Relaxed structures from a DFT study of SiCl4 adsorbed on Rh(111)

They can include metastable forms and reference structures, such as a clean host or a free molecule. Learned potentials proposed many of the starting structures, and made any amorphous part.

A slab (Cl4Rh64Si), relaxed in rev-vdW-DF2 with the first 32 atoms held:
69
Lattice="10.7803 0 0 -5.3901 9.336 0 0 0 25" pbc="T T F"
Rh 0 1.556 6
Rh 2.695 1.556 6
Rh 5.39 1.556 6
Rh 8.085 1.556 6
Rh -1.347 3.89 6
Rh 1.347 3.89 6
Rh 4.043 3.89 6
Rh 6.738 3.89 6
Rh -2.695 6.224 6
Rh 0 6.224 6
Rh 2.695 6.224 6
Rh 5.39 6.224 6
Rh -4.043 8.558 6
Rh -1.348 8.558 6
Rh 1.348 8.558 6
Rh 4.043 8.558 6
Rh 1.347 0.778 8.2
Rh 4.043 0.778 8.2
Rh 6.738 0.778 8.2
Rh 9.433 0.778 8.2
Rh 0 3.112 8.2
Rh 2.695 3.112 8.2
Rh 5.39 3.112 8.2
Rh 8.085 3.112 8.2
Rh -1.347 5.446 8.2
Rh 1.347 5.446 8.2
Rh 4.043 5.446 8.2
Rh 6.738 5.446 8.2
Rh -2.695 7.78 8.2
Rh 0 7.78 8.2
Rh 2.695 7.78 8.2
Rh 5.39 7.78 8.2
Rh 2.693 0.006 10.38
Rh 5.381 0.006 10.379
Rh 8.078 0.003 10.363
Rh 10.775 0.003 10.362
Rh 1.343 2.336 10.367
Rh 4.036 2.333 10.38
Rh 6.731 2.337 10.366
Rh 9.427 2.337 10.36
Rh -0.006 4.671 10.36
Rh 2.69 4.671 10.362
Rh 5.384 4.671 10.362
Rh 8.08 4.671 10.361
Rh -1.353 7.006 10.366
Rh 1.341 7.007 10.363
Rh 4.036 7.006 10.365
Rh 6.732 7.006 10.362
Rh -0.019 1.56 12.525
Rh 8.086 1.56 12.525
Rh -1.356 3.895 12.531
Rh 1.335 3.905 12.525
Rh 4.035 3.909 12.526
Rh 6.733 3.902 12.526
Rh -2.708 6.222 12.526
Rh -0.003 6.221 12.525
Rh 2.688 6.229 12.532
Rh 5.381 6.229 12.532
Rh -4.063 8.555 12.526
Rh 1.351 8.556 12.527
Rh 4.034 8.562 12.532
Rh 2.675 1.567 12.563
Rh 5.394 1.566 12.556
Rh -1.354 8.549 12.555
Cl 2.359 1.736 15.437
Cl 5.692 1.757 15.5
Cl -1.349 8.194 15.499
Si 4.021 0.789 16.168
Cl 3.977 0.814 18.199

A slab (Cl4Rh64Si), relaxed in rev-vdW-DF2 with the first 32 atoms held:
69
Lattice="10.7803 0 0 -5.3901 9.336 0 0 0 25" pbc="T T F"
Rh 0 1.556 6
Rh 2.695 1.556 6
Rh 5.39 1.556 6
Rh 8.085 1.556 6
Rh -1.347 3.89 6
Rh 1.347 3.89 6
Rh 4.043 3.89 6
Rh 6.738 3.89 6
Rh -2.695 6.224 6
Rh 0 6.224 6
Rh 2.695 6.224 6
Rh 5.39 6.224 6
Rh -4.043 8.558 6
Rh -1.348 8.558 6
Rh 1.348 8.558 6
Rh 4.043 8.558 6
Rh 1.347 0.778 8.2
Rh 4.043 0.778 8.2
Rh 6.738 0.778 8.2
Rh 9.433 0.778 8.2
Rh 0 3.112 8.2
Rh 2.695 3.112 8.2
Rh 5.39 3.112 8.2
Rh 8.085 3.112 8.2
Rh -1.347 5.446 8.2
Rh 1.347 5.446 8.2
Rh 4.043 5.446 8.2
Rh 6.738 5.446 8.2
Rh -2.695 7.78 8.2
Rh 0 7.78 8.2
Rh 2.695 7.78 8.2
Rh 5.39 7.78 8.2
Rh 2.688 0.003 10.362
Rh 5.385 0.003 10.361
Rh 8.079 0.003 10.36
Rh 10.775 0.003 10.362
Rh 1.341 2.338 10.365
Rh 4.037 2.338 10.362
Rh 6.732 2.338 10.366
Rh 9.426 2.338 10.363
Rh -0.007 4.671 10.363
Rh 2.69 4.671 10.362
Rh 5.387 4.675 10.381
Rh 8.076 4.673 10.377
Rh -1.354 7.005 10.365
Rh 1.342 7.005 10.36
Rh 4.039 7.004 10.368
Rh 6.73 7.001 10.38
Rh -0.008 1.562 12.532
Rh 2.686 1.561 12.532
Rh 5.377 1.554 12.526
Rh 8.082 1.554 12.525
Rh -1.344 3.889 12.528
Rh 1.339 3.894 12.532
Rh 4.022 3.886 12.525
Rh -2.69 6.234 12.55
Rh -0.001 6.228 12.525
Rh 2.674 6.227 12.524
Rh -4.049 8.577 12.525
Rh -1.353 8.569 12.526
Rh 1.338 8.563 12.531
Rh 4.029 8.574 12.524
Rh 6.732 3.881 12.554
Rh 5.372 6.236 12.57
Cl 5.069 6.415 15.37
Cl 6.73 3.528 15.517
Cl -2.381 6.417 15.562
Si 6.702 5.464 16.173
Cl 6.569 5.505 18.2

A slab (Cl4Rh64Si), relaxed in rev-vdW-DF2 with the first 32 atoms held:
69
Lattice="10.7803 0 0 -5.3901 9.336 0 0 0 25" pbc="T T F"
Rh 0 1.556 6
Rh 2.695 1.556 6
Rh 5.39 1.556 6
Rh 8.085 1.556 6
Rh -1.347 3.89 6
Rh 1.347 3.89 6
Rh 4.043 3.89 6
Rh 6.738 3.89 6
Rh -2.695 6.224 6
Rh 0 6.224 6
Rh 2.695 6.224 6
Rh 5.39 6.224 6
Rh -4.043 8.558 6
Rh -1.348 8.558 6
Rh 1.348 8.558 6
Rh 4.043 8.558 6
Rh 1.347 0.778 8.2
Rh 4.043 0.778 8.2
Rh 6.738 0.778 8.2
Rh 9.433 0.778 8.2
Rh 0 3.112 8.2
Rh 2.695 3.112 8.2
Rh 5.39 3.112 8.2
Rh 8.085 3.112 8.2
Rh -1.347 5.446 8.2
Rh 1.347 5.446 8.2
Rh 4.043 5.446 8.2
Rh 6.738 5.446 8.2
Rh -2.695 7.78 8.2
Rh 0 7.78 8.2
Rh 2.695 7.78 8.2
Rh 5.39 7.78 8.2
Rh 2.692 0.007 10.38
Rh 5.381 0.006 10.377
Rh 8.078 0.003 10.362
Rh 10.775 0.003 10.362
Rh 1.344 2.336 10.369
Rh 4.036 2.333 10.382
Rh 6.731 2.337 10.366
Rh 9.428 2.338 10.36
Rh -0.005 4.671 10.36
Rh 2.69 4.67 10.362
Rh 5.384 4.671 10.362
Rh 8.08 4.671 10.361
Rh -1.354 7.006 10.364
Rh 1.341 7.006 10.362
Rh 4.036 7.006 10.365
Rh 6.732 7.006 10.362
Rh -0.021 1.559 12.524
Rh 8.086 1.56 12.524
Rh -1.356 3.896 12.531
Rh 1.334 3.906 12.525
Rh 4.036 3.911 12.525
Rh 6.733 3.903 12.525
Rh -2.707 6.224 12.526
Rh -0.004 6.223 12.525
Rh 2.688 6.23 12.531
Rh 5.381 6.229 12.532
Rh -1.353 8.547 12.547
Rh -4.062 8.553 12.525
Rh 1.35 8.555 12.527
Rh 4.034 8.562 12.532
Rh 2.676 1.566 12.574
Rh 5.396 1.565 12.556
Cl 2.382 1.727 15.354
Cl 5.712 1.732 15.491
Cl -1.346 8.18 15.593
Si 4.024 0.8 16.168
Cl 3.93 0.932 18.194

A slab (Cl4Rh64Si), relaxed in rev-vdW-DF2 with the first 32 atoms held:
69
Lattice="10.7803 0 0 -5.3901 9.336 0 0 0 25" pbc="T T F"
Rh 0 1.556 6
Rh 2.695 1.556 6
Rh 5.39 1.556 6
Rh 8.085 1.556 6
Rh -1.347 3.89 6
Rh 1.347 3.89 6
Rh 4.043 3.89 6
Rh 6.738 3.89 6
Rh -2.695 6.224 6
Rh 0 6.224 6
Rh 2.695 6.224 6
Rh 5.39 6.224 6
Rh -4.043 8.558 6
Rh -1.348 8.558 6
Rh 1.348 8.558 6
Rh 4.043 8.558 6
Rh 1.347 0.778 8.2
Rh 4.043 0.778 8.2
Rh 6.738 0.778 8.2
Rh 9.433 0.778 8.2
Rh 0 3.112 8.2
Rh 2.695 3.112 8.2
Rh 5.39 3.112 8.2
Rh 8.085 3.112 8.2
Rh -1.347 5.446 8.2
Rh 1.347 5.446 8.2
Rh 4.043 5.446 8.2
Rh 6.738 5.446 8.2
Rh -2.695 7.78 8.2
Rh 0 7.78 8.2
Rh 2.695 7.78 8.2
Rh 5.39 7.78 8.2
Rh 2.689 0.003 10.361
Rh 5.384 0.003 10.364
Rh 8.08 0.003 10.361
Rh 10.775 0.004 10.362
Rh 1.341 2.34 10.369
Rh 4.036 2.338 10.363
Rh 6.732 2.337 10.364
Rh 9.428 2.34 10.368
Rh -0.005 4.671 10.391
Rh 2.686 4.67 10.369
Rh 5.384 4.672 10.361
Rh 8.082 4.67 10.367
Rh -1.351 7.003 10.367
Rh 1.34 7.003 10.368
Rh 4.037 7.005 10.362
Rh 6.733 7.005 10.362
Rh -0.008 1.548 12.524
Rh 2.694 1.551 12.526
Rh 5.382 1.56 12.534
Rh 8.072 1.554 12.526
Rh 4.046 3.893 12.526
Rh 6.72 3.893 12.526
Rh -2.713 6.234 12.525
Rh 2.697 6.235 12.524
Rh 5.382 6.23 12.53
Rh -4.052 8.562 12.53
Rh -1.359 8.571 12.526
Rh 1.343 8.571 12.526
Rh 4.035 8.562 12.531
Rh -1.369 3.887 12.556
Rh 1.353 3.887 12.563
Rh -0.009 6.244 12.557
Cl 1.654 3.712 15.431
Cl -1.68 3.71 15.501
Cl -0.014 6.599 15.499
Si -0.002 4.667 16.166
Cl 0.046 4.641 18.197
